Relaxed structures: Fm-3m LiCl(100) on F-43m ZnTe(110)

6 cells of LiCl(100) on 3 of ZnTe(110), with [011] along [1-1-2]; the film is strained by +3.7% and −2.2% in the plane and −0.4% along its normal. The learned potential PET-MAD placed the film on the substrate, for up to three pairs of terminations. DFT then relaxed up to 6 Å on each side of the interface, with the rest of the substrate held and the rest of the film rigid, and the same atoms of each slab alone.

The interface (48 Cl, 48 Li, 27 Te and 27 Zn atoms), relaxed in r2SCAN+rVV10:
150
Lattice="4.303 6.0853 0 -8.606 6.0853 0 0 0 51.84" pbc="T T F"
Te -2.155 4.4 6.65
Te 2.148 4.4 6.65
Te -2.155 10.485 6.65
Zn -4.308 5.62 7.378
Zn -0.005 5.62 7.378
Zn -4.308 11.705 7.378
Zn -2.153 3.059 8.911
Zn 2.15 3.059 8.911
Zn -2.153 9.144 8.911
Te -0.003 1.528 9.015
Te -4.306 7.613 9.015
Te -0.003 7.614 9.015
Te -2.151 4.547 11.119
Te 2.152 4.547 11.119
Te -2.151 10.633 11.119
Zn -4.302 6.075 11.162
Zn 0.001 6.075 11.162
Zn -4.302 12.16 11.162
Te 0 1.521 13.285
Zn -2.151 3.043 13.285
Zn 2.151 3.043 13.285
Te -4.303 7.607 13.285
Te 0 7.607 13.285
Zn -2.151 9.128 13.285
Zn 0 0 15.437
Te -6.454 4.564 15.437
Te -2.151 4.564 15.437
Te 2.151 4.564 15.437
Zn -4.303 6.085 15.437
Zn 0 6.085 15.437
Te 0 1.521 17.588
Zn -2.151 3.043 17.588
Zn 2.151 3.043 17.588
Te -4.303 7.607 17.588
Te 0 7.607 17.588
Zn -2.151 9.128 17.588
Zn -4.304 6.082 19.719
Zn -0.001 6.067 19.712
Te -2.15 10.638 19.745
Zn -4.305 12.158 19.714
Te -2.158 4.547 19.75
Te 2.152 4.542 19.765
Te 0 1.543 21.847
Zn -2.16 3.059 21.949
Te -4.297 7.63 21.859
Te -0.006 7.604 21.858
Zn -2.139 9.161 21.947
Zn 2.154 3.067 21.985
Zn -4.301 5.65 23.503
Zn -0.016 5.635 23.525
Zn -4.31 11.747 23.506
Te -2.172 4.39 24.193
Te 2.15 4.438 24.223
Te -2.159 10.517 24.18
Cl -3.141 6.029 27.42
Cl 1.887 7.022 27.366
Cl -6.019 7.978 27.392
Li -2.762 3.462 27.515
Cl -0.254 3.977 27.458
Li 2.233 4.441 27.511
Cl -0.969 9.022 27.457
Cl -3.878 11.064 27.455
Li 0.089 1.445 27.599
Li -5.669 5.468 27.58
Li -0.619 6.515 27.617
Li -3.489 8.537 27.579
Li -3.142 5.994 29.947
Li 1.886 7.01 29.924
Li -6.005 8.021 29.933
Cl 0.086 1.428 30.005
Cl -2.773 3.461 29.985
Li -0.265 3.968 29.958
Cl 2.24 4.47 29.984
Cl -5.649 5.485 30.003
Cl -0.621 6.503 30.012
Cl -3.501 8.526 30.002
Li -0.972 9.043 29.956
Li -3.87 11.06 29.959
Li 0.09 1.429 32.514
Li -2.778 3.457 32.514
Cl -0.268 3.964 32.514
Li 2.242 4.471 32.514
Li -5.647 5.486 32.514
Cl -3.137 5.993 32.514
Li -0.627 6.5 32.514
Cl 1.883 7.007 32.514
Cl -6.006 8.021 32.514
Li -3.496 8.528 32.514
Cl -0.986 9.035 32.514
Cl -3.854 11.064 32.514
Cl 0.09 1.429 35.047
Cl -2.778 3.457 35.047
Li -0.268 3.964 35.047
Cl 2.242 4.471 35.047
Cl -5.647 5.486 35.047
Li -3.137 5.993 35.047
Cl -0.627 6.5 35.047
Li 1.883 7.007 35.047
Li -6.006 8.021 35.047
Cl -3.496 8.528 35.047
Li -0.986 9.035 35.047
Li -3.854 11.064 35.047
Li 0.09 1.429 37.579
Li -2.778 3.457 37.579
Cl -0.268 3.964 37.579
Li 2.242 4.471 37.579
Li -5.647 5.486 37.579
Cl -3.137 5.993 37.579
Li -0.627 6.5 37.579
Cl 1.883 7.007 37.579
Cl -6.006 8.021 37.579
Li -3.496 8.528 37.579
Cl -0.986 9.035 37.579
Cl -3.854 11.064 37.579
Cl 0.09 1.429 40.111
Cl -2.778 3.457 40.111
Li -0.268 3.964 40.111
Cl 2.242 4.471 40.111
Cl -5.647 5.486 40.111
Li -3.137 5.993 40.111
Cl -0.627 6.5 40.111
Li 1.883 7.007 40.111
Li -6.006 8.021 40.111
Cl -3.496 8.528 40.111
Li -0.986 9.035 40.111
Li -3.854 11.064 40.111
Cl -0.27 3.963 42.615
Cl -3.138 5.992 42.615
Cl 1.882 7.006 42.615
Cl -6.007 8.02 42.615
Cl -0.987 9.034 42.615
Cl -3.855 11.063 42.615
Li 0.1 1.437 42.681
Li -2.768 3.465 42.681
Li 2.252 4.479 42.681
Li -5.637 5.494 42.681
Li -0.617 6.508 42.681
Li -3.486 8.536 42.681
Li -0.265 3.97 45.036
Li -3.134 5.999 45.036
Li 1.886 7.013 45.036
Li -6.003 8.027 45.036
Li -0.982 9.041 45.036
Li -3.851 11.07 45.036
Cl 0.092 1.43 45.208
Cl -2.776 3.458 45.208
Cl 2.244 4.473 45.208
Cl -5.645 5.487 45.208
Cl -0.625 6.501 45.208
Cl -3.493 8.53 45.208

The strained slab of Fm-3m LiCl(100) alone (48 Cl and 48 Li atoms), relaxed in r2SCAN+rVV10:
96
Lattice="4.303 6.0853 0 -8.606 6.0853 0 0 0 32" pbc="T T F"
Cl -0.266 3.967 7.106
Cl -3.133 5.997 7.105
Cl 1.886 7.014 7.107
Cl -6.014 8.012 7.107
Cl -0.982 9.036 7.106
Cl -3.861 11.053 7.106
Li 0.082 1.436 7.287
Li -2.777 3.463 7.28
Li 2.24 4.449 7.283
Li -5.655 5.487 7.284
Li -0.617 6.511 7.286
Li -3.487 8.524 7.284
Li -0.27 3.962 9.625
Li -3.137 5.993 9.623
Li 1.886 7.005 9.62
Li -5.996 8.017 9.627
Li -0.98 9.038 9.627
Li -3.864 11.063 9.621
Cl 0.088 1.428 9.696
Cl -2.775 3.462 9.695
Cl 2.241 4.469 9.697
Cl -5.65 5.482 9.696
Cl -0.627 6.501 9.696
Cl -3.498 8.529 9.697
Li 0.089 1.428 12.201
Li -2.779 3.456 12.201
Cl -0.269 3.963 12.201
Li 2.241 4.471 12.201
Li -5.648 5.485 12.201
Cl -3.138 5.992 12.201
Li -0.628 6.499 12.201
Cl 1.882 7.006 12.201
Cl -6.007 8.02 12.201
Li -3.496 8.527 12.201
Cl -0.986 9.034 12.201
Cl -3.855 11.063 12.201
Cl 0.089 1.428 14.733
Cl -2.779 3.456 14.733
Li -0.269 3.963 14.733
Cl 2.241 4.471 14.733
Cl -5.648 5.485 14.733
Li -3.138 5.992 14.733
Cl -0.628 6.499 14.733
Li 1.882 7.006 14.733
Li -6.007 8.02 14.733
Cl -3.496 8.527 14.733
Li -0.986 9.034 14.733
Li -3.855 11.063 14.733
Li 0.089 1.428 17.266
Li -2.779 3.456 17.266
Cl -0.269 3.963 17.266
Li 2.241 4.471 17.266
Li -5.648 5.485 17.266
Cl -3.138 5.992 17.266
Li -0.628 6.499 17.266
Cl 1.882 7.006 17.266
Cl -6.007 8.02 17.266
Li -3.496 8.527 17.266
Cl -0.986 9.034 17.266
Cl -3.855 11.063 17.266
Cl 0.089 1.428 19.798
Cl -2.779 3.456 19.798
Li -0.269 3.963 19.798
Cl 2.241 4.471 19.798
Cl -5.648 5.485 19.798
Li -3.138 5.992 19.798
Cl -0.628 6.499 19.798
Li 1.882 7.006 19.798
Li -6.007 8.02 19.798
Cl -3.496 8.527 19.798
Li -0.986 9.034 19.798
Li -3.855 11.063 19.798
Cl -0.27 3.962 22.302
Cl -3.139 5.991 22.302
Cl 1.881 7.005 22.302
Cl -6.008 8.019 22.302
Cl -0.988 9.034 22.302
Cl -3.856 11.062 22.302
Li 0.099 1.436 22.368
Li -2.769 3.464 22.368
Li 2.251 4.479 22.368
Li -5.638 5.493 22.368
Li -0.618 6.507 22.368
Li -3.486 8.536 22.368
Li -0.266 3.969 24.723
Li -3.135 5.998 24.723
Li 1.885 7.012 24.723
Li -6.004 8.026 24.723
Li -0.983 9.041 24.723
Li -3.852 11.069 24.723
Cl 0.092 1.429 24.895
Cl -2.777 3.458 24.895
Cl 2.243 4.472 24.895
Cl -5.646 5.486 24.895
Cl -0.626 6.5 24.895
Cl -3.494 8.529 24.895
